Relaxed crystal structures

Ga2RuOS2 (I4/mmm), relaxed in r2SCAN+rVV10:
{"group": "I4/mmm", "cell": {"a": 7.716, "c": 5.509}, "sites": [["Ga", "8i", 0.3066, 0, 0], ["Ru", "4e", 0, 0, 0.2661], ["O", "4d", 0, 0.5, 0.25], ["S", "8h", 0.3143, 0.3143, 0]]}

Ga2RuOS2 (P21), relaxed in r2SCAN+rVV10:
{"group": "P2_1", "cell": {"a": 6.072, "b": 5.506, "c": 6.109, "beta": 94.12}, "sites": [["Ru", "2a", 0.0289, 0, 0.0063], ["Ga", "2a", 0.3013, 0.2821, 0.1689], ["Ga", "2a", 0.3115, 0.6922, 0.5279], ["S", "2a", 1.002, 0.7509, 0.3176], ["S", "2a", 0.7077, 0.2186, 0.096], ["O", "2a", 0.4401, 0.4028, 0.4344]]}

Ga2RuOS2 (Pc), relaxed in r2SCAN+rVV10:
{"group": "Pc", "cell": {"a": 5.115, "b": 13.833, "c": 5.688, "beta": 90.03}, "sites": [["Ga", "2a", 0.28, 0.0627, 0.155], ["Ga", "2a", 0.7769, 0.0633, 0.8193], ["O", "2a", 0.6242, 0.0226, 0.1037], ["O", "2a", 0.1256, 0.0287, 0.861], ["S", "2a", 0.148, 0.2099, 0.2361], ["S", "2a", 0.6501, 0.2143, 0.7457], ["Ru", "2a", 0.3866, 0.3168, -0.0076], ["Ru", "2a", 0.3859, 0.3139, 0.4864], ["Ga", "2a", 0.7247, 0.3925, 0.2401], ["Ga", "2a", 0.001, 0.3283, 0.7408], ["S", "2a", 0.1623, 0.4251, 0.2438], ["S", "2a", 0.6237, 0.4246, 0.736]]}

Ga2RuOS2 (P21/c), relaxed in r2SCAN+rVV10:
{"group": "P2_1/c", "cell": {"a": 5.23, "b": 27.855, "c": 5.674, "beta": 90.68}, "sites": [["Ga", "4e", 1.027, 0.2228, 0.1235], ["Ga", "4e", 0.5154, 0.217, 0.7916], ["O", "4e", 0.3598, 0.2445, 0.0582], ["O", "4e", 0.8621, 0.2315, 0.8232], ["S", "4e", 0.8976, 0.1528, 0.2463], ["S", "4e", 0.3684, 0.1407, 0.7585], ["Ru", "4e", 0.0927, 0.0935, 0.003], ["Ru", "4e", 0.0962, 0.0953, 0.5031], ["S", "4e", 0.4265, 0.0926, 0.2553], ["Ga", "4e", 0.79, 0.0448, 0.253], ["Ga", "4e", 0.7021, 0.0785, 0.7514], ["S", "4e", 0.2972, 0.0368, 0.7505]]}

Ga2RuOS2 (P1), relaxed in r2SCAN+rVV10:
{"group": "P1", "cell": {"a": 5.24, "b": 5.408, "c": 45.522, "alpha": 87.56, "beta": 88.7, "gamma": 89.68}, "sites": [["S", "1a", 0.2, 0.25, 0], ["S", "1a", 0.6829, 0.7269, 0.0002], ["Ga", "1a", 0.9329, 0.9797, 0.0337], ["S", "1a", 0.6422, 0.2282, 0.0518], ["S", "1a", 0.2073, 0.7024, 0.0505], ["Ga", "1a", 0.2169, 0.6373, 0.0981], ["Ga", "1a", 0.7257, 0.2833, 0.0978], ["O", "1a", 0.5538, 0.5699, 0.1104], ["O", "1a", 0.0607, 0.3335, 0.109], ["O", "1a", 0.5547, 0.0679, 0.1249], ["O", "1a", 0.05, 0.8324, 0.1255], ["Ga", "1a", 0.2182, 0.1216, 0.1373], ["Ga", "1a", 0.7085, 0.7665, 0.1375], ["S", "1a", 0.0934, 0.2101, 0.1815], ["S", "1a", 0.6445, 0.7315, 0.1849], ["Ga", "1a", 0.3784, 0.4426, 0.2022], ["S", "1a", 0.6246, 0.1866, 0.2344], ["S", "1a", 0.1219, 0.682, 0.2342], ["Ga", "1a", 0.3678, 0.9221, 0.2631], ["Ga", "1a", 0.8677, 0.4254, 0.2639], ["S", "1a", 0.112, 0.1598, 0.2926], ["S", "1a", 0.6113, 0.6661, 0.2928], ["Ga", "1a", 0.8536, 0.9044, 0.3253], ["S", "1a", 0.562, 0.1472, 0.3445], ["S", "1a", 0.1215, 0.6225, 0.3427], ["Ga", "1a", 0.144, 0.5675, 0.3902], ["Ga", "1a", 0.6541, 0.2132, 0.39], ["O", "1a", 0.4819, 0.5015, 0.4022], ["O", "1a", -0.0118, 0.2639, 0.4014], ["O", "1a", 0.483, -0.0006, 0.4173], ["O", "1a", -0.0221, 0.7629, 0.4176], ["Ga", "1a", 0.1459, 0.0515, 0.4296], ["Ga", "1a", 0.636, 0.6967, 0.4296], ["S", "1a", 0.0228, 0.1365, 0.474], ["S", "1a", 0.5748, 0.6579, 0.477], ["Ga", "1a", 0.3078, 0.3702, 0.4945], ["S", "1a", 0.5541, 0.1143, 0.5267], ["S", "1a", 0.0515, 0.6098, 0.5264], ["Ga", "1a", 0.2973, 0.8498, 0.5554], ["Ga", "1a", 0.7973, 0.353, 0.5562], ["S", "1a", 0.0416, 0.0876, 0.5848], ["S", "1a", 0.5409, 0.5938, 0.5851], ["Ga", "1a", 0.7831, 0.8321, 0.6175], ["S", "1a", 0.4914, 0.0745, 0.6368], ["S", "1a", 0.0509, 0.55, 0.6349], ["Ga", "1a", 0.0743, 0.4956, 0.6825], ["Ga", "1a", 0.5842, 0.1415, 0.6822], ["O", "1a", 0.4122, 0.43, 0.6944], ["O", "1a", 0.9186, 0.1919, 0.6936], ["O", "1a", 0.4132, 0.928, 0.7096], ["O", "1a", 0.9082, 0.6909, 0.7098], ["Ga", "1a", 0.0758, 0.9795, 0.7218], ["Ga", "1a", 0.5664, 0.6252, 0.7218], ["S", "1a", -0.0492, 0.0653, 0.7661], ["S", "1a", 0.5034, 0.5858, 0.7692], ["Ga", "1a", 0.233, 0.3, 0.7872], ["S", "1a", 0.4813, 0.049, 0.8203], ["S", "1a", 0.9735, 0.5559, 0.816], ["Ga", "1a", 0.2259, 0.7652, 0.8481], ["Ga", "1a", 0.7213, 0.3143, 0.8483], ["Ru", "1a", 0.9633, 0.0269, 0.8873], ["Ru", "1a", 0.4637, 0.0294, 0.886], ["Ru", "1a", 0.9634, 0.5287, 0.8885], ["Ru", "1a", 0.4646, 0.5289, 0.8887], ["Ru", "1a", 0.2056, 0.257, 0.9256], ["Ru", "1a", 0.7073, 0.2562, 0.9303], ["Ru", "1a", 0.2034, 0.7702, 0.9304], ["Ru", "1a", 0.7064, 0.774, 0.9254], ["Ru", "1a", 0.9469, -0.0018, 0.9719], ["Ru", "1a", 0.4477, -0.0008, 0.9697], ["Ru", "1a", 0.9476, 0.4995, 0.9692], ["Ru", "1a", 0.4483, 0.5001, 0.968]]}

Ga2RuOS2 (Pc), relaxed in r2SCAN+rVV10:
{"group": "Pc", "cell": {"a": 5.207, "b": 46.322, "c": 5.337, "beta": 90.3}, "sites": [["Ga", "2a", 0.28, 0.02, 0.177], ["Ga", "2a", 0.7781, 0.0206, 0.8125], ["O", "2a", 0.6259, 0.009, 0.1172], ["O", "2a", 0.1265, 0.0098, 0.8671], ["Ga", "2a", 0.2194, 0.0691, 0.3121], ["Ga", "2a", 0.7215, 0.0699, 0.6731], ["O", "2a", 0.8722, 0.0798, 0.3641], ["O", "2a", 0.3772, 0.0821, 0.6117], ["O", "2a", 0.8788, 0.0994, 0.8658], ["O", "2a", 0.3777, 0.0977, 0.1149], ["Ga", "2a", 0.2223, 0.11, 0.8119], ["Ga", "2a", 0.7161, 0.1092, 0.1704], ["S", "2a", 0.2959, 0.1564, 0.8091], ["S", "2a", 0.8493, 0.1519, 0.2867], ["Ga", "2a", 0.5586, 0.1729, 0.5222], ["S", "2a", 0.304, 0.2051, 0.2747], ["S", "2a", 0.81, 0.205, 0.7756], ["Ga", "2a", 0.5562, 0.2335, 0.0234], ["Ga", "2a", 0.0572, 0.2341, 0.5264], ["S", "2a", 0.3122, 0.2633, 0.7723], ["S", "2a", 0.8013, 0.2629, 0.2775], ["Ga", "2a", 0.0561, 0.2932, 0.0259], ["S", "2a", 0.3215, 0.3158, 0.2886], ["S", "2a", 0.7909, 0.3158, 0.7629], ["Ga", "2a", 0.5561, 0.3487, 0.0258], ["Ga", "2a", 0.0561, 0.3485, 0.5258], ["S", "2a", 0.3083, 0.3747, 0.7729], ["S", "2a", 0.804, 0.3747, 0.2786], ["S", "2a", 0.3061, 0.4279, 0.2757], ["S", "2a", 0.8062, 0.4279, 0.7759], ["Ru", "2a", 0.0561, 0.4591, 0.0258], ["Ru", "2a", 0.5561, 0.459, 0.0258], ["Ru", "2a", 0.0561, 0.459, 0.5258], ["Ru", "2a", 0.5561, 0.4591, 0.5258], ["Ru", "2a", 0.3062, 0.5027, 0.2758], ["Ru", "2a", 0.8061, 0.4973, 0.2758]]}

Ru3S (P4/nmm), relaxed in r2SCAN+rVV10:
{"group": "P4/nmm", "origin": 1, "cell": {"a": 3.766, "c": 8.962}, "sites": [["Ru", "2c", 0, 0.5, -0.0131], ["Ru", "4f", 0, 0, 0.2092], ["S", "2c", 0, 0.5, 0.3675]]}

Ga2RuOS2 (Cm), relaxed in r2SCAN+rVV10:
{"group": "Cm", "cell": {"a": 14.483, "b": 3.197, "c": 4.755, "beta": 113.67}, "sites": [["Ru", "2a", 0, 0, 0], ["S", "2a", 0.5849, 0, 0.3297], ["S", "2a", 0.3779, 0, 0.6288], ["Ga", "2a", 0.8813, 0, 0.2661], ["Ga", "2a", 0.1597, 0, 0.9124], ["O", "2a", 0.7409, 0, 1.0065]]}

Ga2RuOS2 (P21/c), relaxed in r2SCAN+rVV10:
{"group": "P2_1/c", "cell": {"a": 13.337, "b": 5.608, "c": 5.491, "beta": 97.5}, "sites": [["Ga", "4e", 0.0805, 0.0912, 0.4808], ["Ga", "4e", 0.2343, 0.535, 0.5898], ["Ru", "4e", 0.4969, 0.749, 0.9991], ["O", "4e", 0.109, 0.109, 0.1464], ["S", "4e", 0.2346, 0.5533, 0.1605], ["S", "4e", 0.4113, 0.0085, 0.2204]]}

Ga2RuOS2 (Pbcm), relaxed in r2SCAN+rVV10:
{"group": "Pbcm", "cell": {"a": 5.795, "b": 11.401, "c": 5.536}, "sites": [["Ga", "4d", 0.1727, 0.1594, 0.25], ["Ga", "4d", 0.4822, 0.8461, 0.25], ["Ru", "4a", 0, 0, 0], ["O", "4c", 0.3728, 0.25, 0], ["S", "4d", 0.0935, 0.8408, 0.25], ["S", "4d", 0.3318, 0.5181, 0.25]]}
